Relaxed structures from a DFT study of these cases:
- an O vacancy near the interface of amorphous Al2O3 on amorphous InGa3Zn2O8
- an O vacancy with added N near the interface of amorphous Al2O3 on amorphous InGa3Zn2O8

They can include metastable forms and reference structures, such as a clean host or a free molecule. Learned potentials proposed many of the starting structures, and made any amorphous part.

A periodic cell (Al52Ga30In10NO157Zn20, net moment 1 μB), relaxed in r2SCAN:
270
Lattice="11 0 0 0 11 0 0 0 25.3497" pbc="T T T"
Ga 8.343 3.909 0.233
O 7.85 9.376 0.215
O 0.266 9.909 0.289
In 2.503 3.915 0.431
Zn 7.527 0.323 0.721
Zn 3.587 0.655 0.676
O 5.592 7.203 0.724
Ga 9.564 9.098 0.924
Ga 5.529 5.26 0.977
Ga 3.436 7.36 1.036
O 8.914 5.477 1.141
O 5.779 3.195 1.215
O 3.67 5.479 1.168
In 10.948 6.201 1.219
O 1.5 7.731 1.201
O 8.942 2.822 1.619
O 2.962 2.279 1.654
Zn 10.892 2.881 1.68
O 0.317 0.998 1.766
O 3.279 10.092 1.752
Zn 1.422 9.7 1.907
O 8.932 10.551 2.141
O 6.225 0.324 2.19
O 0.749 4.485 2.292
O 9.819 7.794 2.313
Ga 5.985 2.074 2.613
O 5.97 5.527 2.83
Zn 8.246 6.38 2.758
O 3.919 7.826 2.837
Ga 10.229 0.393 3.155
O 7.221 7.975 3.205
Zn 8.659 3.599 3.319
Ga 2.78 1.999 3.435
Ga 5.582 7.273 3.471
Ga 3.829 9.843 3.487
In 7.233 10.002 3.503
O 0.327 9.839 3.581
O 4.6 2.529 3.846
Zn 4.724 4.554 3.895
O 0.924 6.755 3.883
Ga 10.657 8.08 3.946
O 7.195 2.396 3.989
Ga 1.222 4.838 4.039
O 2.83 0.337 4.133
O 9.912 1.878 4.272
O 8.682 5.204 4.287
Zn 2.767 7.145 4.407
O 1.685 2.943 4.524
O 5.372 9.777 4.484
O 3.056 5.204 4.618
O 8.645 10.667 4.924
O 2.92 8.926 5.118
Zn 1.543 10.332 5.093
Ga 8.242 1.477 5.268
O 5.074 7.222 5.288
Ga 5.504 2.417 5.528
O 5.881 4.25 5.604
O 9.985 8.017 5.627
Zn 10.631 2.932 5.83
O 0.454 4.72 5.769
Ga 4.573 8.897 6.095
O 6.595 1.071 6.173
In 7.799 4.97 6.194
O 8.688 2.859 6.519
In 2.375 3.823 6.459
Zn 4.764 5.765 6.476
Zn 10.736 6.359 6.562
O 4.029 2.433 6.657
In 9.044 9.554 6.693
O 0.508 10.359 6.663
O 7.004 9.12 7.134
O 4.442 10.43 7.246
O 0.871 2.449 7.345
O 9.17 5.768 7.462
O 1.286 7.157 7.452
Zn 1.661 0.619 7.579
Ga 6.263 10.776 7.575
O 3.445 5.095 7.67
O 6.308 5.902 7.686
Ga 0.82 8.841 7.758
O 4.215 7.99 7.947
O 8.749 0.214 8.104
Ga 4.429 2.007 8.392
In 8.064 2.227 8.526
O 10.095 8.914 8.497
O 6.096 1.267 8.748
Zn 2.787 6.626 8.664
In 6.27 7.765 8.742
O 2.026 9.78 8.773
O 2.893 1.248 8.912
Ga 3.921 9.579 8.974
Ga 5.656 4.828 9.127
Ga 0.439 2.687 9.154
Zn 8.928 5.117 9.243
O 7.282 4.006 9.28
O 9.738 3.226 9.513
O 5.764 9.756 9.542
O 4.573 3.382 9.632
O 0.205 0.903 9.807
O 1.625 3.95 9.808
Ga 9.603 10.918 9.778
Ga 9.552 7.915 9.948
O 4.982 6.3 10.019
O 7.839 7.305 9.988
Zn 1.955 0.203 10.288
O 10.142 6.244 10.364
Zn 6.396 0.293 10.586
O 8.257 1.038 10.569
O 2.105 6.897 10.556
Ga 3.123 3.37 10.754
N 3.166 9.736 10.911
O 9.821 9.482 11.004
In 0.784 5.357 11.201
O 2.517 1.8 11.548
In 9.222 2.609 11.659
Zn 7.907 6.304 11.741
Ga 4.519 6.355 11.796
Ga 2.251 8.293 11.78
O 5.356 1.022 12.041
O 3.567 4.683 12.021
O 0.061 3.507 12.095
O 8.281 4.467 12.149
Zn 3.668 0.212 12.353
O 6.154 6.889 12.454
O 10.318 1.035 12.825
Ga 1.081 1.555 12.753
O 3.55 7.53 12.916
O 0.708 8.346 12.937
Ga 9.916 9.128 12.85
O 8.582 7.833 12.972
O 0.706 5.649 13.291
Ga 6.225 1.862 13.395
O 2.028 10.99 13.38
Ga 6.828 8.246 13.549
O 8.068 2.113 13.614
O 6.025 3.676 13.637
Zn 4.136 4.109 13.742
Al 7.875 4.085 13.821
O 6.649 10.043 13.765
Al 0.215 4.066 13.877
O 1.412 2.753 14.045
Al 0.776 7.092 14.239
O 9.763 10.022 14.451
Ga 9.487 0.942 14.582
O 9.58 4.023 14.599
O 7.548 5.605 14.783
Al 3.81 7.527 14.771
O 4.258 5.721 14.96
O 5.567 1.365 15.105
O 5.824 7.628 15.084
O 3.461 9.319 15.064
Al 2.089 10.474 15.063
O 2.167 6.845 15.237
O 10.412 7.293 15.309
Al 6.534 10.849 15.3
O 3.363 3.446 15.496
Al 5.925 5.803 15.6
Al 8.851 6.492 15.692
Al 1.557 2.514 15.809
O 0.9 4.315 15.822
Al 2.598 5.159 15.828
O 8.119 0.387 15.909
O 10.601 1.912 15.897
O 2.373 0.945 15.994
Al 10.03 8.997 15.955
O 0.778 9.657 15.993
Al 4.864 2.708 16.148
O 8.338 8.205 16.073
Al 9.873 3.569 16.378
O 5.888 4.139 16.455
O 5.82 9.812 16.506
Al 6.669 8.218 16.729
Al 4.152 9.368 16.715
O 9.079 5.201 16.924
O 8.181 2.891 16.96
O 4.145 7.658 17.01
O 6.756 6.379 17.172
Al 7.399 4.452 17.352
Al 8.071 1.226 17.472
O 4.427 1.96 17.644
O 2.682 5.319 17.58
O 3.013 10.213 17.637
O 1.676 2.583 17.735
Al 1.262 9.644 17.728
Al 2.808 1.035 17.89
Al 2.973 6.99 18.137
O 10.297 9.141 18.053
O 10.455 3.493 18.176
O 1.514 7.981 18.214
O 6.646 0.632 18.327
Al 1.312 4.354 18.33
O 1.024 0.229 18.545
O 9.478 0.833 18.47
Al 0.045 1.814 18.494
O 6.965 8.555 18.456
O 0.243 5.754 18.575
Al 9.582 5.086 18.935
Al 7.361 6.849 18.928
Al 10.871 7.461 18.934
O 7.624 4.804 19.077
O 9.112 6.894 19.068
Al 5.249 1.578 19.203
Al 9.564 10.258 19.32
Al 6.487 10.076 19.375
O 3.51 0.962 19.652
O 4.836 9.366 19.653
O 3.559 6.81 19.774
O 6.072 2.931 20.126
O 1.987 4.255 20.06
O 6.065 6.458 20.084
O 0.588 1.911 20.213
O 8.072 10.099 20.219
Al 1.1 0.165 20.451
Al 6.249 4.718 20.523
O 5.815 0.481 20.62
Al 5.01 7.846 20.643
O 2.222 9.764 20.583
O 9.886 4.725 20.661
O 0.297 7.524 20.659
O 10.558 10.325 20.743
Al 3.898 10.503 20.667
Al 3.038 5.507 20.819
Al 1.393 3.042 21.237
O 4.466 4.613 21.387
Al 6.665 1.836 21.487
Al 0.133 5.857 21.522
Al 1.834 8.171 21.527
O 6.358 8.595 21.612
O 1.889 6.254 21.924
O 3.688 8.201 21.89
Al 7.709 9.59 21.885
O 8.346 2.357 21.977
O 7.283 4.891 22.031
Al 8.976 4.229 22.141
O 1.1 0.426 22.252
O 2.771 2.464 22.251
O 0.476 3.97 22.39
O 4.009 10.95 22.48
Al 10.727 10.194 22.574
Al 4.213 3.409 22.666
O 9.198 9.072 22.708
O 5.706 2.474 22.847
O 9.867 6.054 22.754
O 7.194 0.113 22.851
Al 2.567 0.835 23.041
O 0.919 8.849 23.034
Al 6.653 5.77 23.448
O 5.08 6.395 23.431
Al 8.527 1.369 23.469
Al 9.32 7.488 23.543
Al 4.282 7.912 23.498
Al 5.463 10.815 23.529
O 10.034 0.488 23.869
O 9.312 3.79 23.95
O 7.654 7.118 24.044
Al 0.081 3.973 24.071
O 5.45 9.153 24.144
O 4.093 3.499 24.427
O 2.142 0.552 24.695
O 2.958 8.028 24.658
Al 5.749 2.615 24.775
O 6.674 4.587 24.835
Al 1.132 8.405 24.785
O 5.167 0.876 24.908
O 7.576 1.921 24.873
O 0.962 5.18 24.985
O 10.339 7.718 24.981
O 0.546 2.604 25.089
Al 6.64 8.2 25.063
Al 0.434 0.761 25.237

A periodic cell (Al52Ga30In10NO157Zn20, net moment 1 μB), relaxed in r2SCAN:
270
Lattice="11 0 0 0 11 0 0 0 25.3497" pbc="T T T"
Ga 8.351 3.905 0.238
O 7.857 9.371 0.22
O 0.269 9.902 0.285
In 2.506 3.905 0.436
Zn 7.549 0.323 0.721
Zn 3.59 0.664 0.681
O 5.602 7.195 0.739
Ga 9.571 9.086 0.93
Ga 5.533 5.248 0.98
Ga 3.424 7.346 1.028
O 5.779 3.192 1.223
O 3.672 5.471 1.167
O 8.922 5.469 1.156
In 10.957 6.187 1.236
O 1.497 7.723 1.201
O 8.959 2.819 1.621
O 2.973 2.283 1.671
Zn 10.908 2.868 1.696
O 3.28 10.093 1.739
O 0.332 0.983 1.767
Zn 1.425 9.704 1.905
O 8.952 10.544 2.14
O 6.247 0.335 2.182
O 0.761 4.471 2.321
O 9.839 7.785 2.325
Ga 6.009 2.078 2.626
O 5.975 5.519 2.831
Zn 8.266 6.384 2.775
O 3.909 7.818 2.814
Ga 10.251 0.375 3.162
O 7.234 7.981 3.174
Zn 8.679 3.621 3.312
Ga 5.589 7.288 3.408
Ga 2.794 2.003 3.453
Ga 3.825 9.848 3.472
In 7.25 10.007 3.493
O 0.348 9.826 3.591
O 4.621 2.519 3.872
Zn 4.752 4.544 3.911
O 0.943 6.728 3.895
O 7.237 2.41 3.974
Ga 10.685 8.067 3.956
O 2.827 0.336 4.127
Ga 1.245 4.821 4.072
O 9.961 1.863 4.275
O 8.697 5.211 4.305
Zn 2.784 7.142 4.394
O 5.383 9.779 4.435
O 1.716 2.943 4.563
O 3.088 5.198 4.676
O 8.659 10.669 4.92
O 2.927 8.929 5.088
Zn 1.558 10.34 5.117
O 5.079 7.248 5.229
Ga 8.274 1.49 5.253
Ga 5.489 2.407 5.569
O 5.89 4.234 5.628
O 10.014 8.002 5.634
Zn 10.702 2.89 5.838
O 0.5 4.697 5.822
Ga 4.587 8.905 6.058
O 6.63 1.096 6.173
In 7.801 4.971 6.214
Zn 4.785 5.814 6.412
O 8.75 2.852 6.511
In 2.423 3.858 6.516
Zn 10.737 6.333 6.582
O 4.023 2.431 6.719
In 9.052 9.544 6.688
O 0.526 10.325 6.686
O 7.022 9.124 7.131
O 4.488 10.451 7.126
O 0.952 2.43 7.413
O 1.327 7.094 7.438
O 9.178 5.748 7.481
O 6.298 5.991 7.641
Ga 6.283 10.776 7.552
Zn 1.615 0.576 7.691
O 3.595 5.096 7.74
Ga 0.806 8.768 7.749
O 4.178 8.073 7.932
O 8.764 0.215 8.106
Ga 4.438 1.96 8.44
In 8.042 2.241 8.491
O 10.074 8.84 8.459
O 6.124 1.264 8.735
Zn 2.851 6.689 8.69
In 6.201 7.808 8.751
O 3.128 0.827 8.93
O 1.94 9.664 8.86
Ga 3.865 9.762 8.903
Ga 5.481 4.841 8.975
O 7.151 4.022 9.121
Ga 0.367 2.731 9.171
Zn 8.786 5.15 9.255
O 9.666 3.254 9.526
O 5.715 9.804 9.511
O 4.504 3.338 9.656
O 0.197 0.917 9.763
O 1.598 3.954 9.805
Ga 9.573 10.94 9.788
Ga 9.502 7.915 9.931
O 4.906 6.303 9.988
O 7.783 7.315 9.979
Zn 1.869 0.135 10.348
O 10.05 6.238 10.397
Zn 6.371 0.308 10.579
O 8.236 1.046 10.578
O 2.06 6.883 10.561
Ga 3.08 3.391 10.799
O 9.803 9.486 10.983
N 3.128 9.729 10.957
In 0.723 5.373 11.19
O 2.459 1.792 11.505
In 9.189 2.611 11.675
Zn 7.888 6.31 11.737
Ga 4.497 6.359 11.779
Ga 2.223 8.28 11.778
O 5.33 1.036 12.04
O 3.55 4.69 12.042
O 0.03 3.514 12.088
O 8.231 4.46 12.14
Zn 3.646 0.212 12.338
O 6.129 6.898 12.436
O 10.303 1.036 12.817
Ga 1.064 1.558 12.76
Ga 9.896 9.128 12.838
O 3.524 7.515 12.917
O 0.679 8.347 12.941
O 8.554 7.843 12.962
O 0.678 5.654 13.286
O 2.016 0.011 13.393
Ga 6.203 1.859 13.401
Ga 6.8 8.251 13.542
O 8.049 2.109 13.617
O 6.008 3.673 13.658
Zn 4.126 4.119 13.757
Al 7.85 4.09 13.824
O 6.626 10.049 13.765
Al 0.195 4.072 13.872
O 1.405 2.769 14.036
Al 0.753 7.093 14.239
O 9.745 10.024 14.441
Ga 9.47 0.941 14.58
O 9.559 4.025 14.592
O 7.53 5.611 14.783
Al 3.789 7.524 14.764
O 4.241 5.723 14.974
O 5.552 1.366 15.113
O 5.807 7.63 15.081
O 3.44 9.315 15.065
Al 2.074 10.478 15.069
O 2.145 6.844 15.237
O 10.391 7.295 15.311
Al 6.519 10.85 15.305
O 3.345 3.448 15.506
Al 5.909 5.808 15.608
Al 8.831 6.497 15.698
Al 1.544 2.519 15.806
O 0.879 4.316 15.822
Al 2.578 5.162 15.833
O 8.107 0.383 15.911
O 10.588 1.915 15.883
Al 10.011 9.002 15.947
O 2.359 0.95 15.998
O 0.757 9.663 15.996
O 8.321 8.213 16.075
Al 4.851 2.711 16.154
Al 9.863 3.572 16.374
O 5.874 4.143 16.464
O 5.803 9.813 16.509
Al 6.652 8.222 16.732
Al 4.135 9.365 16.715
O 9.067 5.201 16.922
O 8.171 2.89 16.957
O 4.136 7.658 17.017
O 6.749 6.384 17.173
Al 7.39 4.449 17.355
Al 8.062 1.226 17.473
O 4.415 1.961 17.65
O 2.667 5.321 17.584
O 2.997 10.213 17.636
O 1.662 2.585 17.738
Al 1.244 9.645 17.73
Al 2.795 1.036 17.892
Al 2.962 6.991 18.141
O 10.288 9.142 18.062
O 10.441 3.492 18.177
O 1.503 7.981 18.214
O 6.637 0.633 18.329
Al 1.302 4.353 18.338
O 9.469 0.834 18.473
Al 0.036 1.817 18.503
O 6.955 8.557 18.458
O 1.014 0.23 18.551
O 0.233 5.753 18.58
Al 9.572 5.084 18.94
Al 7.352 6.852 18.929
Al 10.862 7.461 18.937
O 7.617 4.803 19.078
O 9.103 6.893 19.071
Al 5.239 1.579 19.206
Al 9.557 10.26 19.326
Al 6.48 10.078 19.377
O 3.5 0.96 19.656
O 4.83 9.367 19.657
O 3.551 6.809 19.776
O 6.065 2.931 20.129
O 1.982 4.254 20.064
O 6.059 6.458 20.086
O 0.582 1.912 20.22
O 8.065 10.098 20.223
Al 1.095 0.164 20.456
Al 6.244 4.719 20.526
O 5.809 0.482 20.622
Al 5.005 7.845 20.645
O 2.216 9.761 20.587
O 9.882 4.721 20.664
O 0.291 7.522 20.662
O 10.551 10.329 20.749
Al 3.892 10.502 20.671
Al 3.033 5.506 20.823
Al 1.391 3.041 21.243
O 4.462 4.615 21.392
Al 6.661 1.837 21.488
Al 0.129 5.855 21.524
Al 1.829 8.168 21.53
O 6.351 8.592 21.618
O 1.883 6.253 21.927
O 3.684 8.196 21.894
Al 7.705 9.586 21.889
O 8.343 2.356 21.979
O 7.28 4.891 22.034
Al 8.973 4.229 22.146
O 1.1 0.423 22.257
O 2.772 2.463 22.255
O 0.477 3.971 22.396
O 4.008 10.945 22.484
Al 10.724 10.191 22.578
Al 4.213 3.409 22.671
O 9.195 9.069 22.712
O 9.863 6.052 22.756
O 7.192 0.109 22.855
O 5.707 2.476 22.85
Al 2.568 0.833 23.045
O 0.914 8.845 23.036
O 5.079 6.391 23.445
Al 8.526 1.366 23.469
Al 6.653 5.767 23.454
Al 9.318 7.485 23.548
Al 4.283 7.909 23.5
Al 5.462 10.81 23.534
O 10.033 0.485 23.872
O 9.315 3.788 23.953
O 7.653 7.115 24.049
Al 0.083 3.967 24.077
O 5.45 9.148 24.154
O 4.095 3.496 24.433
O 2.146 0.555 24.699
O 2.954 8.02 24.655
Al 5.753 2.611 24.78
O 6.68 4.58 24.84
Al 1.127 8.397 24.786
O 5.165 0.876 24.907
O 7.58 1.92 24.876
O 0.963 5.172 24.997
O 10.338 7.708 24.987
O 0.549 2.6 25.096
Al 6.643 8.196 25.073
Al 0.437 0.755 25.239

A periodic cell (Al52Ga30In10NO157Zn20, net moment 1 μB), relaxed in r2SCAN:
270
Lattice="11 0 0 0 11 0 0 0 25.3497" pbc="T T T"
Ga 8.369 3.913 0.221
O 7.871 9.386 0.22
O 0.284 9.914 0.274
In 2.515 3.91 0.421
Zn 7.562 0.338 0.704
Zn 3.604 0.692 0.669
O 5.63 7.202 0.752
Ga 5.544 5.235 0.946
Ga 9.589 9.099 0.919
Ga 3.428 7.346 0.991
O 3.687 5.478 1.142
O 5.787 3.193 1.195
O 8.95 5.471 1.155
In 10.981 6.199 1.236
O 1.511 7.736 1.185
O 8.98 2.831 1.605
O 2.987 2.301 1.666
Zn 10.925 2.878 1.683
O 3.291 10.119 1.716
O 0.363 0.996 1.752
Zn 1.442 9.716 1.892
O 8.99 10.564 2.133
O 6.277 0.36 2.174
O 0.785 4.474 2.309
O 9.869 7.808 2.319
Ga 6.039 2.105 2.612
O 6.014 5.5 2.784
Zn 8.309 6.414 2.766
O 3.925 7.83 2.759
O 7.265 8.007 3.094
Ga 10.296 0.391 3.151
Zn 8.683 3.696 3.263
Ga 5.624 7.288 3.27
Ga 2.821 2.024 3.448
Ga 3.854 9.877 3.434
In 7.297 10.021 3.46
O 0.383 9.844 3.598
O 7.283 2.466 3.93
O 4.646 2.553 3.854
Zn 4.778 4.594 3.905
O 0.953 6.733 3.854
Ga 10.712 8.084 3.953
O 2.865 0.356 4.121
Ga 1.264 4.827 4.059
O 10.013 1.864 4.276
O 8.72 5.25 4.307
Zn 2.8 7.146 4.306
O 5.425 9.786 4.377
O 1.751 2.963 4.566
O 3.104 5.223 4.662
O 8.652 10.689 4.937
O 2.965 8.922 5.019
O 5.173 7.221 5.113
Zn 1.614 10.346 5.124
Ga 8.313 1.538 5.201
Ga 5.475 2.467 5.558
O 5.895 4.273 5.62
O 10.038 8.014 5.631
Zn 10.694 2.941 5.845
O 0.517 4.723 5.802
Ga 4.647 8.851 5.937
O 6.652 1.173 6.101
In 7.805 5 6.214
Zn 4.802 5.9 6.402
O 8.756 2.875 6.498
In 2.441 3.892 6.511
Zn 10.745 6.342 6.591
O 4.028 2.439 6.72
In 9.126 9.574 6.697
O 0.594 10.295 6.708
O 4.553 10.459 6.951
O 7.088 9.175 7.216
O 0.944 2.505 7.422
Ga 6.327 10.833 7.353
O 9.193 5.743 7.489
O 1.348 7.05 7.452
O 6.317 6.025 7.64
Zn 1.491 0.648 7.712
O 3.645 5.11 7.73
O 4.242 8.042 7.729
Ga 0.882 8.743 7.783
O 8.84 0.258 8.071
Ga 4.416 1.912 8.434
In 8.031 2.227 8.485
O 10.135 8.857 8.474
Ga 3.865 9.79 8.598
O 6.105 1.161 8.688
Zn 2.878 6.711 8.714
O 3.107 0.721 8.841
In 6.169 7.834 8.78
Ga 5.432 4.838 8.915
O 2.088 9.43 8.942
O 7.115 4.007 9.066
Ga 0.364 2.765 9.198
Zn 8.762 5.143 9.255
O 9.646 3.239 9.537
O 4.484 3.3 9.626
O 0.244 0.888 9.653
O 5.42 9.697 9.661
O 1.604 3.98 9.811
Ga 9.585 10.944 9.78
O 4.843 6.31 9.943
Ga 9.508 7.922 9.924
O 7.78 7.345 9.972
Zn 1.855 0.023 10.33
O 10.045 6.24 10.387
Zn 6.289 0.246 10.549
O 8.206 1.019 10.547
O 2.095 6.886 10.627
Ga 3.082 3.376 10.807
O 9.798 9.491 10.987
In 0.718 5.387 11.203
O 2.46 1.791 11.489
N 2.835 9.883 11.463
In 9.16 2.599 11.675
Zn 7.866 6.323 11.732
Ga 4.45 6.364 11.757
Ga 2.161 8.235 11.912
O 5.36 1.1 12.029
O 3.577 4.669 12.034
O 0 3.533 12.066
O 8.212 4.469 12.132
O 6.093 6.913 12.393
Zn 3.728 0.236 12.467
Ga 1.082 1.556 12.749
O 10.306 1.047 12.792
Ga 9.863 9.12 12.847
O 3.49 7.426 12.978
O 8.513 7.85 12.96
O 0.608 8.309 13.021
O 0.674 5.646 13.311
Ga 6.216 1.893 13.405
O 2.002 0.088 13.487
Ga 6.751 8.25 13.527
O 8.058 2.12 13.612
O 6.015 3.699 13.693
Al 0.166 4.06 13.844
Zn 4.123 4.134 13.766
Al 7.852 4.114 13.827
O 6.58 10.048 13.755
O 1.379 2.783 14.034
Al 0.714 7.059 14.307
O 9.729 10.031 14.441
Ga 9.472 0.945 14.569
O 9.551 4.026 14.593
O 7.526 5.626 14.79
Al 3.766 7.503 14.801
O 4.225 5.708 15.018
O 5.541 1.373 15.104
O 5.788 7.622 15.079
O 3.405 9.301 15.084
Al 2.05 10.479 15.114
O 2.12 6.824 15.289
Al 6.502 10.851 15.295
O 10.358 7.288 15.37
O 3.331 3.435 15.506
Al 5.903 5.797 15.615
Al 8.787 6.515 15.749
Al 1.526 2.511 15.807
O 8.092 0.384 15.899
O 10.581 1.909 15.877
O 0.862 4.3 15.872
Al 2.568 5.141 15.855
O 2.349 0.952 16.035
Al 9.987 9.013 15.955
O 0.727 9.67 16.024
O 8.294 8.243 16.083
Al 4.84 2.709 16.159
Al 9.873 3.576 16.375
O 5.868 4.138 16.483
O 5.78 9.821 16.504
Al 6.623 8.23 16.73
Al 4.116 9.367 16.722
O 9.056 5.192 16.935
O 8.172 2.882 16.952
O 4.138 7.658 17.025
O 6.76 6.389 17.166
Al 7.388 4.428 17.363
Al 8.059 1.219 17.464
O 2.672 5.31 17.603
O 4.407 1.958 17.655
O 2.98 10.207 17.652
O 1.649 2.579 17.758
Al 1.226 9.64 17.754
Al 2.784 1.037 17.904
Al 2.956 6.986 18.141
O 10.281 9.137 18.088
O 10.426 3.486 18.188
O 1.497 7.974 18.22
O 6.633 0.633 18.325
Al 1.292 4.348 18.333
O 9.461 0.83 18.474
Al 0.027 1.817 18.519
O 6.939 8.559 18.456
O 1.001 0.228 18.569
O 0.226 5.748 18.583
Al 9.566 5.078 18.941
Al 7.348 6.857 18.922
Al 10.854 7.456 18.94
O 7.609 4.798 19.082
O 9.095 6.889 19.069
Al 5.235 1.577 19.206
Al 9.553 10.261 19.336
Al 6.477 10.084 19.372
O 3.496 0.959 19.665
O 4.829 9.371 19.658
O 3.552 6.815 19.775
O 6.059 2.933 20.125
O 1.983 4.257 20.063
O 6.058 6.461 20.081
O 0.573 1.914 20.236
O 8.059 10.088 20.223
Al 1.09 0.167 20.464
Al 6.244 4.721 20.518
O 5.814 0.484 20.62
Al 5.004 7.847 20.636
O 2.208 9.759 20.587
O 9.88 4.722 20.667
O 0.285 7.52 20.664
Al 3.883 10.495 20.671
Al 3.034 5.509 20.816
O 10.543 10.339 20.761
Al 1.4 3.045 21.24
O 4.466 4.625 21.39
Al 6.664 1.839 21.477
Al 0.134 5.851 21.524
Al 1.828 8.166 21.526
O 6.347 8.585 21.628
O 1.889 6.261 21.923
O 3.688 8.203 21.886
Al 7.704 9.58 21.889
O 8.345 2.359 21.968
O 7.281 4.898 22.027
Al 8.968 4.229 22.139
O 2.781 2.464 22.248
O 1.107 0.422 22.264
O 0.498 3.988 22.39
O 4.014 10.942 22.481
Al 10.725 10.194 22.581
Al 4.221 3.413 22.661
O 9.196 9.072 22.713
O 5.715 2.479 22.84
O 9.872 6.053 22.76
O 7.2 0.109 22.851
Al 2.579 0.838 23.038
O 0.914 8.846 23.03
Al 6.663 5.781 23.444
Al 8.533 1.368 23.456
O 5.086 6.399 23.462
Al 9.33 7.489 23.545
Al 4.298 7.922 23.485
Al 5.472 10.811 23.526
O 10.039 0.492 23.869
O 9.327 3.789 23.939
O 7.664 7.124 24.048
Al 0.093 3.986 24.067
O 5.462 9.154 24.157
O 4.107 3.503 24.422
O 2.964 8.032 24.634
O 2.16 0.571 24.693
Al 5.766 2.61 24.762
O 6.701 4.589 24.823
Al 1.135 8.406 24.775
O 5.18 0.879 24.897
O 7.593 1.93 24.861
O 0.975 5.187 24.99
O 10.347 7.718 24.985
O 0.562 2.615 25.081
Al 6.659 8.206 25.075
Al 0.451 0.768 25.225
